Relaxed structures from a DFT study of the reaction Si-H* + Si2Cl6 → Si-Si(SiCl3)Cl2* + HCl (ligand exchange on a hydrogen-ended surface; SiCl3 = trichlorosilyl) on 4H-SiC(0001), with one H on each top Si atom

They can include metastable forms, forms that only their symmetry keeps from distorting, and reference structures, such as a clean host or a free molecule. Many lattices were held, and may come from another functional. Learned potentials proposed many of the starting structures, and made any amorphous part.

A slab (48 C, 5 Cl, 23 H and 50 Si atoms), relaxed in r2SCAN+rVV10 with the first 36 atoms held:
126
Lattice="10.6518 0 0 -5.3259 9.2248 0 0 0 30" pbc="T T F"
H 0 0 6
H 5.326 0 6
H 2.663 1.537 6
H 7.989 1.537 6
H 0 3.075 6
H 5.326 3.075 6
H -2.663 4.612 6
H 2.663 4.612 6
H 0 6.15 6
H 5.326 6.15 6
H -2.663 7.687 6
H 2.663 7.687 6
C 0 0 7.098
C 5.326 0 7.098
C 2.663 1.537 7.098
C 7.989 1.537 7.098
C 0 3.075 7.098
C 5.326 3.075 7.098
C -2.663 4.612 7.098
C 2.663 4.612 7.098
C 0 6.15 7.098
C 5.326 6.15 7.098
C -2.663 7.687 7.098
C 2.663 7.687 7.098
Si 3.551 0 7.729
Si 8.877 0 7.729
Si 0.888 1.537 7.729
Si 6.214 1.537 7.729
Si -1.775 3.075 7.729
Si 3.551 3.075 7.729
Si 0.888 4.612 7.729
Si 6.213 4.612 7.729
Si -1.775 6.15 7.729
Si 3.551 6.15 7.729
Si -4.438 7.687 7.729
Si 0.888 7.687 7.729
C 3.549 -0.001 9.615
C 8.877 0 9.615
C 0.886 1.536 9.617
C 6.213 1.54 9.616
C -1.775 3.078 9.616
C 3.551 3.074 9.615
C 0.891 4.612 9.617
C 6.213 4.615 9.618
C -1.775 6.15 9.615
C 3.552 6.15 9.618
C 0.89 7.687 9.616
C 6.213 7.686 9.619
Si 5.326 0 10.24
Si 2.661 1.537 10.243
Si 7.99 1.539 10.242
Si 0 3.076 10.246
Si 5.325 3.078 10.249
Si -2.663 4.615 10.247
Si 2.668 4.611 10.249
Si 0.001 6.149 10.243
Si -2.664 7.685 10.247
Si 2.666 7.688 10.248
Si 5.325 9.223 10.249
Si 5.325 6.15 10.253
C 5.325 0 12.118
C 2.661 1.538 12.123
C 7.991 1.539 12.122
C 0.001 3.076 12.129
C 5.325 3.08 12.136
C -2.665 4.616 12.132
C 2.672 4.611 12.136
C 0 6.148 12.123
C 5.324 6.151 12.144
C -2.664 7.685 12.132
C 2.667 7.688 12.133
C 5.324 9.221 12.136
Si 1.776 0.002 12.761
Si 7.099 0.004 12.754
Si -0.887 1.539 12.763
Si 4.436 1.535 12.754
Si 1.777 3.077 12.765
Si 7.104 3.074 12.759
Si -0.888 4.613 12.764
Si 4.444 4.618 12.792
Si 1.776 6.147 12.756
Si 7.096 6.15 12.776
Si -0.884 7.687 12.755
Si 4.439 7.685 12.786
C 7.095 0.009 14.637
C 4.433 1.53 14.633
C 7.106 3.071 14.642
C 1.774 6.145 14.634
C -0.88 7.686 14.643
C 1.779 0.002 14.65
C -0.886 1.541 14.653
C 1.776 3.077 14.656
C -0.89 4.613 14.658
C 4.449 4.618 14.717
C 7.097 6.152 14.678
C 4.435 7.69 14.701
Si 0.008 0.016 15.279
Si 5.325 0.002 15.263
Si 2.668 1.541 15.269
Si 7.99 1.536 15.268
Si 5.336 3.044 15.268
Si 0 3.077 15.276
Si 2.652 4.617 15.285
Si 7.987 4.603 15.271
Si 0.006 6.15 15.265
Si -2.65 7.694 15.254
Si 2.631 7.691 15.261
Si 5.337 6.166 15.362
H 5.375 2.933 16.738
H 0.035 6.159 16.749
H -2.636 7.7 16.738
H 2.517 7.687 16.73
H 0.047 0.049 16.764
H 5.321 0.005 16.752
H 2.683 1.549 16.756
H 7.986 1.531 16.758
H -0.001 3.075 16.766
H 2.605 4.638 16.773
H 7.96 4.583 16.76
Si 5.446 6.287 17.879
Cl 4.996 4.467 18.741
Cl 4.069 7.592 18.712
Cl -1.639 6.014 19.065
Cl -3.093 9 19.166
Si -3.42 6.986 19.286
Cl 6.574 6.595 21.175

A slab (48 C, 5 Cl, 23 H and 50 Si atoms), relaxed in r2SCAN+rVV10 with the first 36 atoms held:
126
Lattice="10.6518 0 0 -5.3259 9.2248 0 0 0 30" pbc="T T F"
H 0 0 6
H 5.326 0 6
H 2.663 1.537 6
H 7.989 1.537 6
H 0 3.075 6
H 5.326 3.075 6
H -2.663 4.612 6
H 2.663 4.612 6
H 0 6.15 6
H 5.326 6.15 6
H -2.663 7.687 6
H 2.663 7.687 6
C 0 0 7.098
C 5.326 0 7.098
C 2.663 1.537 7.098
C 7.989 1.537 7.098
C 0 3.075 7.098
C 5.326 3.075 7.098
C -2.663 4.612 7.098
C 2.663 4.612 7.098
C 0 6.15 7.098
C 5.326 6.15 7.098
C -2.663 7.687 7.098
C 2.663 7.687 7.098
Si 3.551 0 7.729
Si 8.877 0 7.729
Si 0.888 1.537 7.729
Si 6.214 1.537 7.729
Si -1.775 3.075 7.729
Si 3.551 3.075 7.729
Si 0.888 4.612 7.729
Si 6.213 4.612 7.729
Si -1.775 6.15 7.729
Si 3.551 6.15 7.729
Si -4.438 7.687 7.729
Si 0.888 7.687 7.729
C 3.549 -0.001 9.614
C 8.877 0 9.616
C 0.885 1.536 9.616
C 6.213 1.54 9.616
C -1.775 3.078 9.616
C 3.551 3.075 9.616
C 0.891 4.612 9.617
C 6.213 4.614 9.618
C 3.552 6.15 9.618
C -1.775 6.15 9.616
C 0.89 7.686 9.615
C 6.213 7.686 9.619
Si 2.661 1.537 10.242
Si 7.989 1.54 10.243
Si 0 3.075 10.245
Si 5.325 3.078 10.248
Si -2.663 4.615 10.248
Si 2.667 4.612 10.25
Si 0.002 6.149 10.244
Si -2.664 7.686 10.247
Si 2.666 7.687 10.248
Si 0 9.224 10.239
Si 5.324 9.223 10.25
Si 5.326 6.15 10.252
C 2.659 1.538 12.122
C 7.99 1.541 12.124
C 0.001 3.075 12.127
C 5.325 3.08 12.135
C -2.664 4.616 12.133
C 2.67 4.613 12.136
C 0.002 6.149 12.125
C 5.326 6.15 12.141
C -2.664 7.686 12.134
C 2.667 7.687 12.134
C -0.001 9.223 12.115
C 5.323 9.221 12.137
Si 4.435 1.533 12.747
Si 1.774 0.003 12.763
Si 7.099 0.006 12.751
Si -0.888 1.538 12.764
Si 1.777 3.077 12.763
Si 7.103 3.076 12.765
Si -0.886 4.612 12.762
Si 4.443 4.619 12.787
Si 1.776 6.149 12.764
Si 7.097 6.15 12.776
Si -0.884 7.687 12.756
Si 4.44 7.681 12.784
C 7.094 0.013 14.63
C 4.431 1.526 14.621
C -0.881 7.686 14.646
C 1.772 0.005 14.655
C -0.889 1.539 14.656
C 1.777 3.078 14.652
C 7.103 3.076 14.656
C -0.884 4.611 14.651
C 4.447 4.617 14.705
C 1.775 6.149 14.65
C -3.55 6.152 14.679
C 4.436 7.681 14.698
Si -0.002 0.008 15.28
Si 5.325 0.004 15.259
Si 2.669 1.543 15.263
Si 7.986 1.537 15.271
Si 5.323 3.042 15.263
Si 0.003 3.076 15.274
Si -2.653 4.608 15.275
Si 2.655 4.614 15.286
Si 0.003 6.149 15.27
Si -2.652 7.699 15.256
Si 2.635 7.703 15.262
Si 5.342 6.155 15.36
H 5.323 0.013 16.748
H 2.699 1.561 16.747
H 5.297 2.926 16.731
H -2.642 7.717 16.738
H 2.542 7.759 16.731
H -0.004 0.012 16.769
H 7.982 1.522 16.76
H 0.003 3.077 16.764
H -2.63 4.611 16.762
H 2.629 4.608 16.775
H 0.012 6.147 16.756
Si 5.489 6.218 17.878
Cl 5.811 4.356 18.723
Cl 3.734 6.863 18.752
Cl 1.802 0.157 19.061
Cl -1.724 6.589 19.143
Si -3.613 7.355 19.278
Cl 6.378 6.992 21.171

A slab (48 C, 5 Cl, 23 H and 50 Si atoms), relaxed in r2SCAN+rVV10 with the first 36 atoms held:
126
Lattice="10.6518 0 0 -5.3259 9.2248 0 0 0 30" pbc="T T F"
H 0 0 6
H 5.326 0 6
H 2.663 1.537 6
H 7.989 1.537 6
H 0 3.075 6
H 5.326 3.075 6
H -2.663 4.612 6
H 2.663 4.612 6
H 0 6.15 6
H 5.326 6.15 6
H -2.663 7.687 6
H 2.663 7.687 6
C 0 0 7.098
C 5.326 0 7.098
C 2.663 1.537 7.098
C 7.989 1.537 7.098
C 0 3.075 7.098
C 5.326 3.075 7.098
C -2.663 4.612 7.098
C 2.663 4.612 7.098
C 0 6.15 7.098
C 5.326 6.15 7.098
C -2.663 7.687 7.098
C 2.663 7.687 7.098
Si 3.551 0 7.729
Si 8.877 0 7.729
Si 0.888 1.537 7.729
Si 6.214 1.537 7.729
Si -1.775 3.075 7.729
Si 3.551 3.075 7.729
Si 0.888 4.612 7.729
Si 6.213 4.612 7.729
Si -1.775 6.15 7.729
Si 3.551 6.15 7.729
Si -4.438 7.687 7.729
Si 0.888 7.687 7.729
C 8.877 0.001 9.615
C 0.887 1.535 9.616
C 6.212 1.539 9.617
C -1.777 3.076 9.615
C 3.551 3.075 9.615
C 0.89 4.613 9.616
C 6.212 4.614 9.619
C -1.775 6.149 9.615
C 3.552 6.15 9.618
C 0.891 7.688 9.617
C 6.213 7.685 9.618
C -1.775 9.223 9.616
Si 5.326 0 10.246
Si 2.664 1.537 10.242
Si 7.987 1.538 10.243
Si 0 3.075 10.24
Si 5.324 3.078 10.249
Si -2.664 4.614 10.247
Si 2.666 4.612 10.247
Si 0.001 6.151 10.243
Si -2.663 7.685 10.247
Si 2.668 7.689 10.249
Si 5.325 9.222 10.249
Si 5.324 6.15 10.253
C 5.326 -0.001 12.129
C 2.665 1.537 12.122
C 7.986 1.537 12.124
C -0.001 3.076 12.119
C 5.324 3.079 12.137
C -2.665 4.616 12.132
C 2.667 4.613 12.132
C 5.324 6.149 12.144
C 0 6.152 12.123
C -2.665 7.684 12.132
C 2.671 7.689 12.136
C 5.324 9.22 12.135
Si 1.778 0.002 12.757
Si 7.102 0 12.765
Si -0.89 1.54 12.753
Si 4.438 1.537 12.763
Si 1.774 3.072 12.754
Si 7.103 3.074 12.761
Si -0.885 4.614 12.756
Si 4.439 4.616 12.786
Si 1.775 6.153 12.756
Si 7.095 6.15 12.775
Si -0.888 7.687 12.764
Si 4.444 7.682 12.792
C 1.781 0.005 14.64
C 9.759 1.545 14.633
C 1.769 3.068 14.637
C 7.105 3.074 14.65
C -0.881 4.614 14.644
C 1.773 6.156 14.633
C 7.101 0 14.656
C 4.439 1.535 14.653
C 4.434 4.612 14.702
C 7.096 6.149 14.678
C -0.89 7.687 14.658
C 4.448 7.684 14.716
Si 0.012 0.032 15.267
Si 5.326 -0.001 15.277
Si 2.663 1.541 15.266
Si 7.993 1.536 15.269
Si -0.002 3.073 15.263
Si 5.334 3.06 15.278
Si -2.651 4.608 15.255
Si 2.629 4.611 15.261
Si 0.006 6.15 15.265
Si -2.665 7.698 15.269
Si 2.65 7.684 15.284
Si 5.335 6.136 15.362
H 0.059 0.139 16.737
H -2.638 4.603 16.739
H 2.515 4.618 16.731
H 0.033 6.141 16.748
H 5.324 0.002 16.767
H 2.657 1.543 16.756
H 8.007 1.528 16.756
H 5.376 3.024 16.763
H -0.007 3.068 16.752
H -2.695 7.721 16.758
H 2.601 7.66 16.771
Si 5.437 6.024 17.88
Cl 4.093 4.681 18.708
Cl 4.927 7.832 18.734
Cl -1.648 6.365 19.068
Cl 7.588 3.365 19.197
Si 7.235 5.375 19.296
Cl 6.566 5.778 21.178

A slab (48 C, 5 Cl, 23 H and 50 Si atoms), relaxed in r2SCAN+rVV10 with the first 36 atoms held:
126
Lattice="10.6518 0 0 -5.3259 9.2248 0 0 0 30" pbc="T T F"
H 0 0 6
H 5.326 0 6
H 2.663 1.537 6
H 7.989 1.537 6
H 0 3.075 6
H 5.326 3.075 6
H -2.663 4.612 6
H 2.663 4.612 6
H 0 6.15 6
H 5.326 6.15 6
H -2.663 7.687 6
H 2.663 7.687 6
C 0 0 7.098
C 5.326 0 7.098
C 2.663 1.537 7.098
C 7.989 1.537 7.098
C 0 3.075 7.098
C 5.326 3.075 7.098
C -2.663 4.612 7.098
C 2.663 4.612 7.098
C 0 6.15 7.098
C 5.326 6.15 7.098
C -2.663 7.687 7.098
C 2.663 7.687 7.098
Si 3.551 0 7.729
Si 8.876 0 7.729
Si 0.888 1.537 7.729
Si 6.214 1.537 7.729
Si -1.775 3.075 7.729
Si 3.551 3.075 7.729
Si 0.888 4.612 7.729
Si 6.214 4.612 7.729
Si -1.775 6.15 7.729
Si 3.551 6.15 7.729
Si -4.438 7.687 7.729
Si 0.888 7.687 7.729
C 8.877 0 9.615
C 0.887 1.536 9.616
C 6.212 1.538 9.616
C -1.777 3.077 9.616
C 3.551 3.075 9.615
C 0.89 4.613 9.615
C 6.213 4.614 9.619
C -1.774 6.149 9.615
C 3.553 6.15 9.619
C -4.438 7.686 9.618
C 0.891 7.688 9.617
C -1.776 9.222 9.617
Si 5.326 0 10.246
Si 2.664 1.537 10.243
Si 7.988 1.537 10.243
Si 0.001 3.075 10.241
Si 5.325 3.077 10.247
Si -2.665 4.615 10.249
Si 2.665 4.613 10.247
Si 0.002 6.151 10.243
Si -2.663 7.682 10.249
Si 2.667 7.688 10.249
Si 5.325 9.223 10.248
Si 5.327 6.151 10.253
C 5.325 0 12.129
C 2.665 1.537 12.123
C 7.987 1.536 12.122
C 0.002 3.075 12.119
C 5.324 3.079 12.131
C -2.666 4.616 12.136
C 2.667 4.612 12.132
C 0.002 6.153 12.123
C 5.327 6.153 12.144
C -2.665 7.679 12.136
C 2.668 7.687 12.136
C 5.325 9.222 12.133
Si 7.101 0 12.763
Si -0.889 1.541 12.754
Si 4.439 1.538 12.764
Si 1.776 3.072 12.755
Si 7.102 3.072 12.758
Si -0.884 4.614 12.753
Si 4.442 4.618 12.775
Si 1.774 6.15 12.761
Si 7.094 6.148 12.792
Si -0.888 7.687 12.765
Si 4.441 7.686 12.786
Si -3.547 9.224 12.756
C 1.782 -0.001 14.633
C -0.891 1.547 14.637
C 1.774 3.069 14.644
C 7.103 3.068 14.641
C -0.878 4.614 14.633
C 1.773 6.149 14.649
C 7.099 0.002 14.652
C 4.44 1.54 14.658
C 4.44 4.618 14.678
C 7.093 6.144 14.717
C -0.888 7.688 14.656
C 4.44 7.693 14.701
Si 0.016 0.031 15.261
Si 5.326 0.001 15.276
Si 2.661 1.533 15.265
Si 7.992 1.536 15.267
Si 0 3.078 15.263
Si 5.336 3.072 15.27
Si -2.641 4.587 15.267
Si 2.653 4.605 15.254
Si -0.004 6.147 15.268
Si -2.659 7.701 15.284
Si 2.646 7.689 15.278
Si 5.308 6.15 15.362
H 0.079 0.126 16.731
H 2.639 1.512 16.749
H -2.567 4.496 16.737
H 2.638 4.598 16.738
H 5.329 0.001 16.766
H 7.997 1.538 16.757
H -0.001 3.084 16.752
H 5.368 3.086 16.759
H -0.017 6.138 16.755
H 2.595 7.672 16.762
H -2.655 7.754 16.772
Si 5.151 6.118 17.878
Cl 6.959 5.624 18.74
Cl 4.686 7.959 18.707
Cl 3.616 2.884 19.066
Cl 1.756 5.632 19.181
Si 3.665 4.911 19.29
Cl 4.345 5.284 21.174
